Relaxed surfaces of HfFe2Si2 (I4/mmm)

Miller indices refer to the conventional cell with roughly a = 3.8 Å, c = 9.4 Å. A slab's termination, or an adsorbate's site, needn't be the most stable one. Unless it was free, the lattice is the bulk crystal's, which may come from another functional.

A (103) slab (12 Fe, 6 Hf and 12 Si atoms), relaxed in RPBE:
30
Lattice="3.8615 0 0 0 14.8681 0 0 0 21.0514" pbc="T T F"
Si 1.931 4.865 7.555
Si 0 12.299 7.555
Fe 1.931 7.162 7.892
Fe 0 14.596 7.892
Si 1.931 0.856 8.271
Si 0 8.29 8.271
Hf 0 3.01 8.444
Hf 1.931 10.444 8.444
Fe 0 5.89 8.528
Fe 1.931 13.324 8.528
Fe 1.931 4.456 9.859
Fe 0 11.89 9.859
Si 1.931 2.204 10.331
Si 0 9.638 10.331
Hf 0 0 10.526
Hf 1.931 7.434 10.526
Si 0 5.23 10.72
Si 1.931 12.664 10.72
Fe 0 2.978 11.193
Fe 1.931 10.412 11.193
Fe 1.931 1.544 12.523
Fe 0 8.978 12.523
Hf 1.931 4.424 12.607
Hf 0 11.858 12.607
Si 0 6.578 12.78
Si 1.931 14.012 12.78
Fe 0 0.272 13.159
Fe 1.931 7.707 13.159
Si 0 2.569 13.496
Si 1.931 10.003 13.496

A (103) slab with H added as an adsorbate (24 Fe, 1 H, 12 Hf and 24 Si atoms), relaxed in RPBE with the first 32 atoms held:
61
Lattice="7.7229 0 0 0 14.8681 0 0 0 21.0514" pbc="T T F"
Si 1.931 4.865 6.305
Si 5.792 4.865 6.305
Si 0 12.299 6.305
Si 3.861 12.299 6.305
Fe 1.931 7.162 6.642
Fe 5.792 7.162 6.642
Fe 0 14.596 6.642
Fe 3.861 14.596 6.642
Si 1.931 0.856 7.021
Si 5.792 0.856 7.021
Si 0 8.29 7.021
Si 3.861 8.29 7.021
Hf 0 3.01 7.194
Hf 3.861 3.01 7.194
Hf 1.931 10.444 7.194
Hf 5.792 10.444 7.194
Fe 0 5.89 7.278
Fe 3.861 5.89 7.278
Fe 1.931 13.324 7.278
Fe 5.792 13.324 7.278
Fe 1.931 4.456 8.609
Fe 5.792 4.456 8.609
Fe 0 11.89 8.609
Fe 3.861 11.89 8.609
Si 1.931 2.204 9.081
Si 5.792 2.204 9.081
Si 0 9.638 9.081
Si 3.861 9.638 9.081
Hf 0 0 9.276
Hf 3.861 0 9.276
Hf 1.931 7.434 9.276
Hf 5.792 7.434 9.276
Si 0 5.24 9.466
Si 3.861 5.239 9.469
Si 1.926 12.651 9.457
Si 5.797 12.651 9.457
Fe 0 2.988 9.936
Fe 3.861 2.985 9.927
Fe 1.93 10.413 9.946
Fe 5.793 10.413 9.946
Fe 1.936 1.507 11.23
Fe 5.787 1.507 11.23
Hf 1.931 4.374 11.324
Hf 5.792 4.374 11.324
Fe 0 8.969 11.271
Fe 3.861 8.95 11.274
Hf 3.861 11.828 11.349
Hf 0 11.895 11.411
Si 1.974 14.073 11.415
Si 5.749 14.073 11.415
Si 0 6.561 11.533
Si 3.861 6.534 11.559
Fe 1.937 7.689 11.909
Fe 5.786 7.689 11.909
Si 0 2.269 12.137
Fe 3.861 0.067 12.177
Si 3.861 2.367 12.16
Si 1.922 9.988 12.244
Si 5.801 9.988 12.244
Fe 0 14.736 12.194
H 0 13.349 12.993

A (103) slab with H added as an adsorbate (24 Fe, 1 H, 12 Hf and 24 Si atoms), relaxed in RPBE with the first 32 atoms held:
61
Lattice="7.7229 0 0 0 14.8681 0 0 0 21.0514" pbc="T T F"
Si 1.931 4.865 6.305
Si 5.792 4.865 6.305
Si 0 12.299 6.305
Si 3.861 12.299 6.305
Fe 1.931 7.162 6.642
Fe 5.792 7.162 6.642
Fe 0 14.596 6.642
Fe 3.861 14.596 6.642
Si 1.931 0.856 7.021
Si 5.792 0.856 7.021
Si 0 8.29 7.021
Si 3.861 8.29 7.021
Hf 0 3.01 7.194
Hf 3.861 3.01 7.194
Hf 1.931 10.444 7.194
Hf 5.792 10.444 7.194
Fe 0 5.89 7.278
Fe 3.861 5.89 7.278
Fe 1.931 13.324 7.278
Fe 5.792 13.324 7.278
Fe 1.931 4.456 8.609
Fe 5.792 4.456 8.609
Fe 0 11.89 8.609
Fe 3.861 11.89 8.609
Si 1.931 2.204 9.081
Si 5.792 2.204 9.081
Si 0 9.638 9.081
Si 3.861 9.638 9.081
Hf 0 0 9.276
Hf 3.861 0 9.276
Hf 1.931 7.434 9.276
Hf 5.792 7.434 9.276
Si 0 5.243 9.461
Si 3.861 5.242 9.453
Si 1.931 12.659 9.466
Si 5.791 12.659 9.466
Fe 3.861 2.982 9.938
Fe 1.932 10.408 9.94
Fe 5.791 10.408 9.94
Fe 0 3.007 9.99
Fe 1.966 1.523 11.266
Fe 5.757 1.523 11.266
Hf 1.972 4.429 11.315
Hf 5.751 4.429 11.315
Fe 0 8.987 11.276
Fe 3.861 8.968 11.272
Hf 0 11.862 11.353
Hf 3.861 11.855 11.353
Si 0 6.592 11.497
Si 3.861 6.573 11.532
Si 1.94 13.994 11.53
Si 5.783 13.994 11.53
Fe 3.861 0.28 11.903
Fe 1.933 7.7 11.914
Fe 5.79 7.7 11.914
Fe 0 0.167 11.956
Si 0 2.432 12.224
Si 1.932 9.998 12.242
Si 5.791 9.998 12.242
Si 3.861 2.588 12.267
H 0 3.469 13.369

A (103) slab (24 Fe, 12 Hf and 24 Si atoms), relaxed in RPBE with the first 32 atoms held:
60
Lattice="7.7229 0 0 0 14.8681 0 0 0 21.0514" pbc="T T F"
Si 1.931 4.865 6.305
Si 5.792 4.865 6.305
Si 0 12.299 6.305
Si 3.861 12.299 6.305
Fe 1.931 7.162 6.642
Fe 5.792 7.162 6.642
Fe 0 14.596 6.642
Fe 3.861 14.596 6.642
Si 1.931 0.856 7.021
Si 5.792 0.856 7.021
Si 0 8.29 7.021
Si 3.861 8.29 7.021
Hf 0 3.01 7.194
Hf 3.861 3.01 7.194
Hf 1.931 10.444 7.194
Hf 5.792 10.444 7.194
Fe 0 5.89 7.278
Fe 3.861 5.89 7.278
Fe 1.931 13.324 7.278
Fe 5.792 13.324 7.278
Fe 1.931 4.456 8.609
Fe 5.792 4.456 8.609
Fe 0 11.89 8.609
Fe 3.861 11.89 8.609
Si 1.931 2.204 9.081
Si 5.792 2.204 9.081
Si 0 9.638 9.081
Si 3.861 9.638 9.081
Hf 0 0 9.276
Hf 3.861 0 9.276
Hf 1.931 7.434 9.276
Hf 5.792 7.434 9.276
Si 0 5.228 9.469
Si 3.861 5.228 9.47
Si 1.931 12.662 9.47
Si 5.792 12.662 9.47
Fe 0 2.975 9.944
Fe 3.861 2.974 9.944
Fe 1.931 10.409 9.943
Fe 5.792 10.409 9.943
Fe 1.93 1.54 11.274
Fe 5.792 1.54 11.274
Fe 0 8.977 11.274
Fe 3.861 8.973 11.273
Hf 1.93 4.423 11.357
Hf 5.793 4.423 11.357
Hf 0 11.857 11.357
Hf 3.861 11.856 11.356
Si 0 6.578 11.527
Si 3.861 6.573 11.532
Si 1.931 14.008 11.531
Si 5.792 14.008 11.531
Fe 0 0.271 11.908
Fe 3.861 0.272 11.908
Fe 1.932 7.705 11.907
Fe 5.791 7.705 11.907
Si 0 2.568 12.249
Si 3.861 2.569 12.249
Si 1.931 10.003 12.246
Si 5.792 10.003 12.246
